Relaxed structures: R-3c LaCuO3(01-12) on I41md NbP(001)

2 cells of LaCuO3(01-12) on 5 of NbP(001), with [20-2-1] along [2-10]; the film is strained by −2.4% and −3.6% in the plane and +3.2% along its normal. The learned potential PET-MAD placed the film on the substrate, for up to three pairs of terminations. DFT then relaxed up to 6 Å on each side of the interface, with the rest of the substrate held and the rest of the film rigid, and the same atoms of each slab alone.

The interface (12 Cu, 12 La, 25 Nb, 36 O and 25 P atoms), relaxed in r2SCAN+rVV10:
110
Lattice="3.3343 6.6686 0 -6.6686 3.3343 0 0 0 38.4" pbc="T T F"
P -1.667 1.659 6.716
P -5.001 4.993 6.716
P -1.666 4.993 6.716
P 1.668 4.993 6.716
P -1.666 8.327 6.716
Nb -3.331 3.326 7.599
Nb 0.003 3.326 7.599
Nb -3.331 6.66 7.599
Nb 0.003 6.66 7.599
Nb -3.331 9.994 7.599
P 0.002 1.66 9.536
P -3.333 4.994 9.536
P 0.002 4.994 9.536
P -3.333 8.328 9.536
P 0.002 8.328 9.536
Nb -5 3.328 10.501
Nb -1.666 3.328 10.501
Nb -5 6.662 10.501
Nb -1.666 6.662 10.501
Nb 1.668 6.662 10.501
P 0 0 12.391
P -3.334 3.334 12.391
P 0 3.334 12.391
P -3.334 6.669 12.391
P 0 6.669 12.391
Nb -1.667 1.667 13.334
Nb -5.002 5.002 13.334
Nb -1.667 5.002 13.334
Nb 1.667 5.002 13.334
Nb -1.667 8.336 13.334
P -5.025 3.341 15.248
P -1.659 3.327 15.246
P 1.65 3.338 15.241
P -1.672 6.665 15.233
P 1.673 6.662 15.243
Nb -0.013 1.667 16.235
Nb -3.346 5.011 16.168
Nb -0.002 4.994 16.209
Nb -3.346 8.332 16.219
Nb 0 8.325 16.168
P -1.715 5.03 18.041
P -1.613 8.274 18.038
P -1.781 1.524 18.099
P 1.651 4.996 18.114
P -4.934 5.147 18.078
Nb -3.354 3.314 19.055
Nb -6.502 3.39 19.138
Nb -0.204 3.353 19.17
Nb -3.3 6.711 19.291
Nb -0.032 6.551 19.407
O -0.083 1.675 20.274
O -3.328 8.511 20.346
O -1.981 3.303 20.499
O -4.76 3.435 20.494
O 0.199 4.748 20.54
O -1.676 6.555 20.526
O -4.04 6.247 21.098
Cu -2.828 4.819 21.156
Cu 2.011 6.134 21.183
Cu -0.968 8.418 21.175
O 0.553 7.239 21.363
Cu 0.789 2.887 21.483
O -2.663 4.667 23.067
O 2.457 6.288 23.063
O -1.392 8.187 23.068
O 0.193 3.166 23.212
La -1.992 2.142 23.285
La -0.381 5.548 23.265
La -5.29 3.834 23.422
La -3.62 7.239 23.406
O 0.376 6.979 24.956
O -3.368 2.95 25.099
O -4.621 5.329 25.093
Cu 0.493 3.111 25.249
O 1.625 4.631 25.174
Cu -2.816 4.755 25.232
Cu 2.172 6.421 25.225
Cu -1.141 8.099 25.226
O -0.61 1.549 25.268
O -2.246 6.563 25.279
O -1.031 4.226 25.399
O -2.687 9.2 25.381
La -1.989 2.316 27.219
La -5.338 3.979 27.221
La -0.336 5.646 27.221
La -3.656 7.317 27.219
O 0.639 3.17 27.252
O -2.946 4.76 27.252
O 2.055 6.427 27.252
O -1.028 8.172 27.252
O -0.072 1.365 29.215
O -1.294 3.736 29.215
O -1.739 6.366 29.215
O -2.962 8.737 29.215
Cu 0.51 3.169 29.283
Cu -2.844 4.829 29.284
Cu 2.157 6.497 29.284
Cu -1.157 8.171 29.283
O -3.938 3.3 29.412
O 1.064 4.967 29.412
O -4.366 5.934 29.417
O 0.636 7.601 29.417
La -1.969 2.422 31.105
La -5.41 4.057 31.102
La -0.409 5.724 31.102
La -3.636 7.424 31.105
O 0.36 3.058 31.558
O -2.664 4.832 31.555
O 2.338 6.499 31.555
O -1.308 8.06 31.558

The strained slab of R-3c LaCuO3(01-12) alone (12 Cu, 12 La and 36 O atoms), relaxed in r2SCAN+rVV10:
60
Lattice="3.3343 6.6686 0 -6.6686 3.3343 0 0 0 24" pbc="T T F"
Cu 0.299 2.851 6.791
Cu -3.033 4.519 6.792
Cu 1.968 6.186 6.792
Cu -1.368 7.852 6.791
O -0.5 1.168 7.091
O -3.896 2.866 7.116
O -1.385 3.65 7.091
O 1.106 4.533 7.116
O -4.689 5.379 7.117
O -2.167 6.169 7.091
O 0.313 7.046 7.117
O -3.052 8.651 7.091
La -2.201 2.014 8.82
La -5.534 3.682 8.82
La -0.532 5.349 8.82
La -3.868 7.016 8.82
O 0.236 2.849 9.072
O -2.981 4.554 9.072
O 2.021 6.221 9.072
O -1.431 7.851 9.072
O -3.568 2.722 10.9
Cu 0.302 2.878 10.944
O 1.434 4.389 10.9
Cu -3.05 4.539 10.945
O -4.863 5.068 10.899
Cu 1.951 6.206 10.945
O 0.138 6.735 10.899
Cu -1.365 7.879 10.944
O -0.813 1.347 11.068
O -1.24 3.982 11.071
O -2.48 6.348 11.068
O -2.907 8.983 11.071
La -2.214 2.078 12.854
O 0.414 2.932 12.887
La -5.562 3.74 12.856
O -3.171 4.521 12.888
La -0.561 5.407 12.856
O 1.831 6.189 12.888
La -3.881 7.079 12.854
O -1.253 7.933 12.887
O -0.297 1.127 14.851
Cu 0.286 2.931 14.919
O -1.519 3.497 14.851
Cu -3.069 4.591 14.92
O -1.964 6.128 14.851
Cu 1.933 6.258 14.92
Cu -1.381 7.933 14.919
O -3.186 8.499 14.851
O -4.162 3.061 15.048
O 0.839 4.728 15.048
O -4.59 5.695 15.052
O 0.411 7.362 15.052
La -2.193 2.184 16.741
La -5.635 3.819 16.738
La -0.633 5.486 16.738
La -3.86 7.185 16.741
O 0.135 2.82 17.194
O -2.888 4.593 17.191
O 2.113 6.261 17.191
O -1.532 7.821 17.194
